Relaxed structures from a DFT study of the gas-phase abstraction TiCpCl3 + H → TiCpCl2 + HCl

They can include metastable forms and fragments. Learned potentials proposed many of the starting structures.

The products' complex (5 C, 3 Cl, 6 H and 1 Ti atoms, doublet), relaxed in ωB97X-D3(BJ):
15
pbc="F F F"
Ti -0.516 -0.568 0.64
C 1.198 -0.878 -0.907
H 1.679 -1.854 -0.975
C 0.048 -0.467 -1.634
H -0.504 -1.077 -2.349
C -0.299 0.833 -1.203
H -1.151 1.417 -1.552
C 0.641 1.232 -0.211
H 0.629 2.169 0.346
C 1.572 0.176 -0.037
H 2.39 0.157 0.681
Cl 0.033 -0.21 2.898
Cl -1.485 -2.575 0.427
Cl -2.498 0.911 1.401
H -1.738 0.732 2.477

The reactants' complex (5 C, 3 Cl, 6 H and 1 Ti atoms, doublet), relaxed in ωB97X-D3(BJ):
15
pbc="F F F"
Ti 0.606 -0.492 -0.736
C 0.79 1.187 0.858
H 1.521 1.977 0.689
C 1.038 -0.05 1.513
H 1.991 -0.367 1.934
C -0.142 -0.822 1.45
H -0.262 -1.841 1.814
C -1.123 -0.067 0.752
H -2.122 -0.411 0.485
C -0.552 1.182 0.408
H -1.037 1.971 -0.163
Cl -0.054 -2.569 -1.09
Cl 2.799 -0.572 -0.988
Cl -0.081 0.58 -2.54
H -3.373 0.294 -4.385
